Relaxed structures: P63/mmc Nb2AlC(10-10) on R-3m BaSiF6(11-20)

2 cells of Nb2AlC(10-10) on 3 of BaSiF6(11-20), with [1-210] along [1-102]; the film is strained by +0.1% and −0.7% in the plane and +0.5% along its normal. The learned potential PET-MAD placed the film on the substrate, for up to three pairs of terminations. DFT then relaxed up to 6 Å on each side of the interface, with the rest of the substrate held and the rest of the film rigid, and the same atoms of each slab alone.

The strained slab of P63/mmc Nb2AlC(10-10) alone (20 Al, 20 C and 40 Nb atoms), relaxed in r2SCAN+rVV10:
80
Lattice="-1.324 6.0493 0 -14.1669 0 0 0 0 26.88" pbc="T T F"
Al -10.668 0.823 6.509
Al -11.33 3.848 6.509
Nb -13.148 1.855 7.358
Nb -8.849 2.816 7.358
Nb -13.81 4.88 7.358
Nb -9.511 5.841 7.358
C -14.144 0.049 7.955
C -7.192 1.597 7.955
C -14.806 3.074 7.955
C -7.854 4.621 7.955
Nb -5.769 0.325 8.951
Nb -1.4 1.32 8.95
Nb -6.431 3.35 8.951
Nb -2.062 4.345 8.95
Al -10.998 2.335 9.077
Al -11.66 5.359 9.077
Al -3.915 2.335 9.849
Al -4.577 5.36 9.849
Nb -12.863 0.332 9.881
Nb -8.472 1.313 9.881
Nb -13.525 3.357 9.881
Nb -9.133 4.338 9.881
C -6.915 0.073 10.758
C -14.421 1.572 10.757
C -7.577 3.098 10.758
C -15.083 4.597 10.757
Al -10.666 0.823 11.643
Al -11.328 3.848 11.643
Nb -6.067 1.848 11.671
Nb -1.764 2.822 11.671
Nb -6.729 4.873 11.671
Nb -2.426 5.846 11.671
Al -3.585 0.823 12.544
Nb -13.166 1.86 12.538
Nb -8.828 2.81 12.542
Al -4.247 3.848 12.544
Nb -13.828 4.885 12.538
Nb -9.49 5.835 12.542
C -14.045 0.067 13.438
C -7.293 1.579 13.439
C -14.707 3.091 13.438
C -7.955 4.603 13.439
Nb -5.752 0.346 14.336
Nb -1.415 1.297 14.34
Al -11.001 2.342 14.336
Nb -6.414 3.371 14.336
Nb -2.077 4.322 14.34
Al -11.663 5.367 14.336
Nb -12.829 0.334 15.202
Nb -8.505 1.314 15.207
Al -3.917 2.333 15.245
Nb -13.491 3.359 15.202
Nb -9.167 4.339 15.207
Al -4.579 5.358 15.245
C -6.989 0.065 16.105
C -14.347 1.583 16.105
C -7.651 3.09 16.105
C -15.009 4.607 16.105
Al -10.671 0.826 16.933
Al -11.334 3.85 16.933
Nb -6.104 1.847 17.015
Nb -1.726 2.823 17.014
Nb -6.766 4.871 17.015
Nb -2.388 5.848 17.014
Al -3.586 0.823 17.821
Al -4.248 3.848 17.821
Nb -13.168 1.841 17.883
Nb -8.828 2.83 17.887
Nb -13.831 4.866 17.883
Nb -9.49 5.855 17.887
C -13.88 0.099 18.914
C -7.455 1.55 18.919
C -14.542 3.123 18.914
C -8.117 4.574 18.919
Nb -5.82 0.325 19.517
Nb -1.352 1.321 19.509
Nb -6.482 3.35 19.517
Nb -2.014 4.345 19.509
Al -3.916 2.339 20.142
Al -4.578 5.364 20.142
